Relaxed structures: La2InGe

One point defect at a time was put into La2InGe: Ge vacancy; La vacancy (next to 4 Ge and 3 In); In-on-La antisite (next to 3 Ge and 4 In). The perfect cell has 28 atoms. Its lattice was held, and the atoms relaxed.

A neutral Ge vacancy in La2InGe (Amm2), 28-atom cell, relaxed in r2SCAN:
27
Lattice="4.3215 -7.0831 -5.883 4.3215 -7.0831 5.883 -4.3215 -9.4442 0" pbc="T T T"
La 4.318 -7.08 -5.871
La 2.159 -18.895 -3.328
La 2.163 -14.16 -3.328
La 2.195 -9.408 -3.308
La 2.2 -4.729 -3.324
In 0.022 -11.767 -2.512
In 4.321 -11.805 -2.513
In -0.008 -7.078 -2.505
In 0.056 -16.512 -2.384
In 4.265 -16.542 -2.384
Ge 6.506 -16.52 -0.667
Ge -2.164 -11.774 -0.674
Ge -2.157 -7.114 -0.674
Ge 2.137 -7.09 -0.667
Ge 2.159 -11.858 -0.644
Ge 6.484 -11.752 -0.644
La 4.46 -18.963 0.002
La -0.138 -14.091 0.002
La 4.436 -14.1 -0.007
La 4.207 -9.51 -0.007
La 0.003 -9.447 0.012
La 0 -4.722 -0.017
La 2.122 -11.799 2.559
La 2.127 -7.119 2.575
La 2.161 -16.527 2.662
In -0.022 -14.205 3.371
In 4.33 -9.449 3.378

A neutral Ge vacancy in La2InGe (Amm2), 28-atom cell, relaxed in PBEsol:
27
Lattice="4.2602 -6.9307 -5.8272 4.2602 -6.9307 5.8272 -4.2602 -9.241 0" pbc="T T T"
La 4.26 -6.939 -5.792
La 2.124 -13.805 -3.362
La 2.196 -9.18 -3.289
La 2.206 -4.646 -3.29
In 4.26 -11.551 -2.463
In 0.028 -11.486 -2.471
In 0.153 -16.153 -2.319
In 4.107 -16.19 -2.319
Ge 6.401 -16.164 -0.671
Ge -2.139 -11.512 -0.694
Ge -2.122 -6.97 -0.694
Ge 2.119 -6.938 -0.671
Ge 2.124 -11.589 -0.63
Ge 6.396 -11.514 -0.63
La 4.396 -18.561 0.028
La -0.136 -13.783 0.028
La 4.353 -13.8 0.014
La 4.168 -9.303 0.014
La 0 -9.233 0.035
La 0 -4.62 -0.003
La -2.124 -11.608 2.465
La 2.054 -11.526 2.537
La 2.064 -6.992 2.538
La 2.13 -16.172 2.573
In 4.25 -13.847 3.335
In 4.271 -9.255 3.335
In -0.028 -13.927 3.356

A neutral La vacancy (next to 4 Ge and 3 In) in La2InGe (Amm2), 28-atom cell, relaxed in r2SCAN:
27
Lattice="4.3215 -7.0831 -5.883 4.3215 -7.0831 5.883 -4.3215 -9.4442 0" pbc="T T T"
La 2.068 -18.865 -3.362
La 2.109 -14.224 -3.387
La 2.212 -9.387 -3.387
La 2.254 -4.745 -3.362
In 4.263 -16.543 -2.508
In 0.055 -11.808 -2.523
In 4.266 -11.803 -2.523
In 0.059 -7.067 -2.508
In 4.321 -7.083 -2.36
Ge 6.409 -16.587 -0.76
Ge -2.088 -7.024 -0.76
Ge -2.07 -11.909 -0.737
Ge 2.161 -11.805 -0.676
Ge 6.391 -11.701 -0.737
Ge 2.179 -16.509 -0.595
Ge 2.143 -7.101 -0.595
La 4.316 -18.838 -0.016
La 4.317 -14.158 -0.025
La 0.005 -9.452 -0.025
La 0.005 -4.773 -0.016
La 0.009 -14.169 0.056
La 4.313 -9.441 0.056
La 2.161 -11.805 2.58
La 2.118 -16.509 2.759
La 2.203 -7.102 2.759
In -0.038 -14.105 3.475
In 4.359 -9.505 3.475

A neutral La vacancy (next to 4 Ge and 3 In) in La2InGe (Amm2), 28-atom cell, relaxed in PBEsol:
27
Lattice="4.2602 -6.9307 -5.8272 4.2602 -6.9307 5.8272 -4.2602 -9.241 0" pbc="T T T"
La 2.044 -18.464 -3.351
La 2.084 -13.916 -3.37
La 2.177 -9.187 -3.37
La 2.216 -4.638 -3.351
In 4.206 -16.194 -2.47
In 4.211 -11.561 -2.486
In 0.049 -11.541 -2.486
In 0.055 -6.909 -2.47
In 4.26 -6.931 -2.35
Ge 6.33 -16.229 -0.743
Ge -2.045 -11.649 -0.726
Ge 2.13 -11.551 -0.677
Ge 6.306 -11.454 -0.726
Ge -2.07 -6.873 -0.743
Ge 2.149 -16.161 -0.594
Ge 2.112 -6.942 -0.594
La 4.259 -18.438 0.015
La 4.259 -13.856 0.005
La 0.001 -9.246 0.005
La 0.001 -4.664 0.015
La 0.017 -13.862 0.071
La 4.243 -9.241 0.071
La 2.13 -11.551 2.526
La 2.089 -16.148 2.672
La 2.171 -6.955 2.672
In -0.037 -13.8 3.451
In 4.297 -9.302 3.451

A neutral In-on-La antisite (next to 3 Ge and 4 In) in La2InGe (Amm2), 28-atom cell, relaxed in r2SCAN:
28
Lattice="4.3215 -7.0831 -5.883 4.3215 -7.0831 5.883 -4.3215 -9.4442 0" pbc="T T T"
La 2.06 -9.47 -3.273
La 2.099 -4.892 -3.342
La 2.242 -18.954 -3.211
La 2.079 -14.101 -3.211
In -0.221 -11.813 -2.481
In 4.321 -11.805 -2.469
In 4.283 -7.154 -2.539
Ge 2.161 -16.527 -0.854
Ge 2.158 -11.786 -0.665
Ge 6.485 -11.824 -0.665
Ge 6.469 -16.494 -0.645
Ge 2.174 -7.117 -0.645
Ge -2.152 -11.902 -0.443
Ge -2.169 -6.986 -0.443
La 4.31 -18.846 0.02
La 0.012 -14.209 0.02
La 4.276 -14.195 0.027
La -4.254 -9.452 -0.032
La -0.067 -9.436 -0.032
La 4.367 -9.416 0.027
La 0 -4.722 0.004
In 2.161 -16.527 2.214
La 2.223 -11.635 2.541
La 2.262 -7.057 2.61
In 0.039 -9.374 3.344
In 0.221 -14.159 3.402
In 4.117 -14.204 3.415
In 4.526 -9.406 3.415

A neutral In-on-La antisite (next to 3 Ge and 4 In) in La2InGe (Amm2), 28-atom cell, relaxed in PBEsol:
28
Lattice="4.2602 -6.9307 -5.8272 4.2602 -6.9307 5.8272 -4.2602 -9.241 0" pbc="T T T"
La 2.036 -9.27 -3.274
La 2.214 -18.54 -3.196
La 2.046 -13.804 -3.196
In -0.221 -11.557 -2.456
In 4.26 -11.551 -2.451
In 4.219 -7.009 -2.499
Ge 2.13 -16.172 -0.814
Ge 6.393 -16.13 -0.653
Ge 6.408 -11.575 -0.68
Ge 2.113 -11.528 -0.68
Ge 2.127 -6.972 -0.653
Ge -2.122 -11.648 -0.435
Ge -2.138 -6.834 -0.435
La 4.246 -18.439 0.027
La 0.014 -13.904 0.027
La 4.214 -13.879 0.041
La -4.195 -9.248 0.002
La -0.065 -9.234 0.002
La 4.306 -9.224 0.041
La 0 -4.62 0.014
In 2.13 -16.172 2.233
La 6.331 -11.715 2.479
La 2.189 -11.387 2.479
La 2.224 -6.902 2.553
In 0.041 -9.163 3.328
In 0.221 -13.856 3.372
In 4.062 -13.899 3.39
In 4.458 -9.204 3.39
